Relaxed structures: Pnma CaTiO3(010) on Fd-3m Si(100)

1 cell of CaTiO3(010) on 2 of Si(100), with [100] along [001]; the film is strained by +1.3% and −0.2% in the plane and −0.2% along its normal. The learned potential PET-MAD placed the film on the substrate, for up to three pairs of terminations. DFT then relaxed up to 6 Å on each side of the interface, with the rest of the substrate held and the rest of the film rigid, and the same atoms of each slab alone.

The interface (10 Ca, 4 H, 30 O, 34 Si and 10 Ti atoms), relaxed in r2SCAN+rVV10:
88
Lattice="3.8403 3.8403 0 -3.8403 3.8403 0 0 0 56" pbc="T T F"
H -1.918 5.5 7.049
H 1.923 5.5 7.049
H -1.926 3.691 8.199
H 1.915 3.691 8.199
Si -1.92 2.223 8.422
Si 1.92 2.223 8.422
Si -0.001 1.895 9.714
Si -0.001 5.736 9.714
Si 0 3.818 11.07
Si 0 7.658 11.07
Si -1.921 3.842 12.426
Si 1.92 3.842 12.426
Si -1.92 1.92 13.781
Si 1.92 1.92 13.781
Si 0 1.92 15.139
Si 0 5.76 15.139
Si 0 0 16.496
Si 0 3.84 16.496
Si -1.92 3.84 17.854
Si 1.92 3.84 17.854
Si -1.92 1.92 19.212
Si 1.92 1.92 19.212
Si 0 1.92 20.569
Si 0 5.76 20.569
Si 0 0 21.927
Si 0 3.84 21.927
Si -1.92 3.84 23.285
Si 1.92 3.84 23.285
Si -1.92 1.92 24.643
Si 1.92 1.92 24.643
Si 0 1.916 26.041
Si 0 5.756 25.959
Si 0.014 3.893 27.357
Si -0.016 7.619 27.355
Si -1.922 3.833 28.68
Si 1.92 3.835 28.754
Si -1.347 1.94 29.967
Si 1.339 1.886 29.962
O -1.676 5.601 31.424
O 1.645 5.884 31.419
Ca -0.003 4.019 31.948
Ca 0.053 7.529 31.968
O -0.007 1.988 33.108
O 1.985 3.836 33.222
Ti -1.873 1.88 33.579
Ti 1.852 1.94 33.576
O -2.003 3.835 33.653
O -0.005 5.687 33.672
O -1.56 1.702 35.405
O 1.668 2.245 35.405
Ca -0.107 7.503 35.548
Ca -0.171 3.749 35.551
O -2.216 3.846 37.057
O 0 5.468 37.058
Ti -1.919 1.926 37.36
Ti 1.921 1.926 37.36
O 0.001 2.226 37.66
O 2.216 3.848 37.663
Ca 0.12 0.179 39.261
Ca 0.171 3.971 39.261
O -1.699 5.407 39.262
O 1.557 5.995 39.262
O 0.001 2.226 40.862
O 2.217 3.848 40.861
Ti -1.919 1.926 41.164
Ti 1.92 1.926 41.164
O -2.216 3.846 41.468
O 0.001 5.468 41.465
O -1.556 1.699 43.066
O 1.701 2.287 43.066
Ca -0.169 3.722 43.065
Ca -0.119 7.512 43.066
O -2.187 3.867 44.624
O 0.022 5.498 44.626
Ti 1.856 1.874 44.927
Ti 1.881 5.691 44.928
O 0.02 2.229 45.263
O 2.224 3.865 45.266
O -1.669 5.397 46.841
O 1.558 6.017 46.842
Ca 0.052 0.168 46.989
Ca 0.166 3.893 46.987
O -0.052 2.041 48.478
O 2.04 3.79 48.479
Ti -1.926 2.057 48.641
Ti -1.787 5.757 48.641
O -2.154 3.822 48.989
O -0.02 5.529 48.985

The strained slab of Pnma CaTiO3(010) alone (10 Ca, 30 O and 10 Ti atoms), relaxed in r2SCAN+rVV10:
50
Lattice="3.8403 3.8403 0 -3.8403 3.8403 0 0 0 30.72" pbc="T T F"
O -1.764 5.404 6.702
O 1.56 5.92 6.702
Ca -3.585 3.946 6.923
Ca 0.105 4.098 6.922
O -0.009 2.262 8.306
O 2.257 3.835 8.306
Ti -1.876 1.961 8.547
Ti 1.96 1.963 8.548
O -2.279 3.823 8.867
O -0.022 5.406 8.867
O -1.571 1.697 10.494
O 1.694 2.274 10.494
Ca -0.163 3.71 10.536
Ca -0.133 7.519 10.535
O -2.222 3.839 12.081
O -0.005 5.461 12.083
Ti 1.915 1.919 12.384
Ti 1.916 5.759 12.384
O -0.004 2.219 12.685
O 2.211 3.841 12.687
Ca 0.114 0.172 14.285
Ca 0.166 3.964 14.286
O -1.705 5.399 14.286
O 1.552 5.988 14.286
O -0.004 2.218 15.887
O 2.211 3.841 15.886
Ti 1.915 1.918 16.189
Ti 1.915 5.759 16.188
O -2.221 3.839 16.493
O -0.005 5.461 16.49
O -1.561 1.691 18.09
O 1.695 2.28 18.09
Ca -0.175 3.715 18.09
Ca -0.125 7.505 18.09
O -2.192 3.86 19.649
O 0.016 5.491 19.651
Ti 1.851 1.867 19.952
Ti 1.875 5.684 19.953
O 0.015 2.222 20.287
O 2.219 3.858 20.291
O -1.674 5.39 21.866
O 1.552 6.01 21.866
Ca 0.046 0.16 22.013
Ca 0.16 3.885 22.012
O -0.057 2.034 23.502
O 2.035 3.783 23.503
Ti -1.931 2.05 23.665
Ti -1.792 5.75 23.665
O -2.159 3.815 24.014
O -0.026 5.521 24.009

The interface (10 Ca, 4 H, 30 O, 34 Si and 10 Ti atoms), relaxed in r2SCAN+rVV10:
88
Lattice="3.8403 3.8403 0 -3.8403 3.8403 0 0 0 56" pbc="T T F"
H -1.918 5.5 6.787
H 1.923 5.5 6.787
H -1.926 3.691 7.937
H 1.915 3.691 7.937
Si -1.92 2.223 8.161
Si 1.92 2.223 8.161
Si -0.001 1.895 9.452
Si -0.001 5.736 9.452
Si 0 3.818 10.808
Si 0 7.658 10.808
Si -1.921 3.842 12.165
Si 1.92 3.842 12.165
Si -1.92 1.92 13.519
Si 1.92 1.92 13.519
Si 0 1.92 14.877
Si 0 5.76 14.877
Si 0 0 16.235
Si 0 3.84 16.235
Si -1.92 3.84 17.592
Si 1.92 3.84 17.592
Si -1.92 1.92 18.95
Si 1.92 1.92 18.95
Si 0 1.92 20.308
Si 0 5.76 20.308
Si 0 0 21.666
Si 0 3.84 21.666
Si -1.92 3.84 23.023
Si 1.92 3.84 23.023
Si -1.92 1.92 24.381
Si 1.92 1.92 24.381
Si -0.008 1.921 25.688
Si 0.006 5.761 25.795
Si 0.009 0.078 27.106
Si 0.003 3.763 27.105
Si -1.915 3.843 28.488
Si 1.927 3.809 28.478
Si 1.281 5.738 29.63
Si -1.137 5.753 29.703
O -1.445 5.821 31.37
O -3.39 4.037 32.054
Ti 0.833 6.104 32.133
Ti 0.689 2.181 32.275
O 0.753 4.037 32.427
O -1.231 2.27 32.611
O 1.099 1.888 34.012
Ca -1.052 4.127 34.045
Ca 2.655 4.141 33.998
O 0.203 6.113 34.06
O -1.225 2.376 35.595
O 0.954 4.039 35.658
Ti 0.648 5.937 35.908
Ti 0.661 2.116 35.985
O -3.432 4.056 36.19
O -1.25 5.689 36.297
O 0.448 2.49 37.83
Ca -1.422 3.925 37.829
Ca 2.468 3.874 37.83
O 1.032 5.742 37.83
O -3.469 4.05 39.429
O -1.252 5.671 39.43
Ti 0.668 2.129 39.732
Ti 0.669 5.97 39.732
O -1.252 2.429 40.032
O 0.963 4.051 40.035
O 0.888 1.77 41.634
Ca -1.082 4.174 41.633
Ca 2.707 4.222 41.633
O 0.304 6.198 41.634
O -1.252 2.429 43.234
O 0.964 4.051 43.233
Ti 0.667 2.129 43.536
Ti 0.668 5.969 43.536
O -3.469 4.05 43.84
O -1.252 5.672 43.838
O 0.449 2.483 45.416
Ca -1.401 3.922 45.388
Ca 2.462 3.896 45.388
O 1.019 5.749 45.417
O -3.523 4.033 47.058
O -1.271 5.622 47.057
Ti 0.709 2.169 47.372
Ti 0.714 6.008 47.373
O -1.26 2.459 47.61
O 0.994 4.043 47.609
Ca 2.84 4.147 48.992
Ca -1.147 4.301 48.994
O 0.823 1.78 49.214
O 0.316 6.126 49.214

The strained slab of Pnma CaTiO3(010) alone (10 Ca, 30 O and 10 Ti atoms), relaxed in r2SCAN+rVV10:
50
Lattice="3.8403 3.8403 0 -3.8403 3.8403 0 0 0 30.72" pbc="T T F"
O -3.409 4.022 6.703
O -1.284 5.738 6.703
Ti 0.787 2.115 7.046
Ti 0.65 6.093 7.046
O -1.314 2.236 7.213
O 0.77 3.992 7.212
Ca -1.101 4.091 8.692
Ca 2.625 4.204 8.691
O 0.918 1.763 8.845
O 0.298 6.224 8.845
O -1.239 2.43 10.421
O 0.964 4.066 10.42
Ti 0.587 2.077 10.758
Ti 0.61 5.894 10.759
O -3.445 4.068 11.07
O -1.238 5.701 11.069
O 0.437 2.488 12.629
Ca -1.433 3.923 12.628
Ca 2.458 3.872 12.629
O 1.021 5.74 12.628
O -3.48 4.047 14.228
O -1.263 5.669 14.229
Ti 0.657 2.127 14.53
Ti 0.658 5.967 14.53
O -1.262 2.427 14.831
O 0.952 4.049 14.833
O 0.878 1.767 16.433
Ca -1.092 4.172 16.432
Ca 2.696 4.22 16.432
O 0.293 6.196 16.432
O -1.262 2.426 18.033
O 0.953 4.049 18.032
Ti 0.657 2.127 18.335
Ti 0.657 5.967 18.334
O -3.479 4.047 18.639
O -1.263 5.669 18.636
O 0.438 2.481 20.215
Ca -1.412 3.92 20.186
Ca 2.451 3.894 20.187
O 1.008 5.747 20.215
O -3.534 4.03 21.857
O -1.282 5.619 21.855
Ti 0.699 2.167 22.171
Ti 0.703 6.006 22.172
O -1.271 2.457 22.408
O 0.984 4.041 22.408
Ca 2.829 4.145 23.791
Ca -1.157 4.298 23.792
O 0.812 1.778 24.013
O 0.305 6.123 24.013
